Relaxed surfaces of IrPTe (Pbca)

Miller indices refer to the conventional cell with roughly a = 6.1 Å, b = 6.1 Å, c = 12.4 Å. A slab's termination, or an adsorbate's site, needn't be the most stable one. Unless it was free, the lattice is the bulk crystal's, which may come from another functional.

A (001) slab (8 Ir, 8 P and 8 Te atoms), relaxed in r2SCAN:
24
Lattice="6.0686 0 0 0 6.0888 0 0 0 24.8315" pbc="T T F"
Te 3.711 1.233 7.046
Te 5.392 4.277 7.046
Ir 0.095 1.971 8.1
Ir 2.939 5.015 8.1
P 2.3 2.725 8.58
P 0.734 5.769 8.58
P 5.316 2.795 10.052
P 3.787 5.839 10.052
Ir 3.171 1.982 10.655
Ir 5.932 5.026 10.655
Te 0.727 1.296 11.513
Te 2.307 4.341 11.513
Te 3.762 1.748 13.319
Te 5.341 4.792 13.319
Ir 0.137 1.063 14.177
Ir 2.897 4.107 14.177
P 2.281 0.249 14.779
P 0.753 3.294 14.779
P 5.334 0.319 16.251
P 3.769 3.364 16.251
Ir 3.129 1.073 16.731
Ir 5.974 4.118 16.731
Te 0.677 1.812 17.785
Te 2.357 4.856 17.785
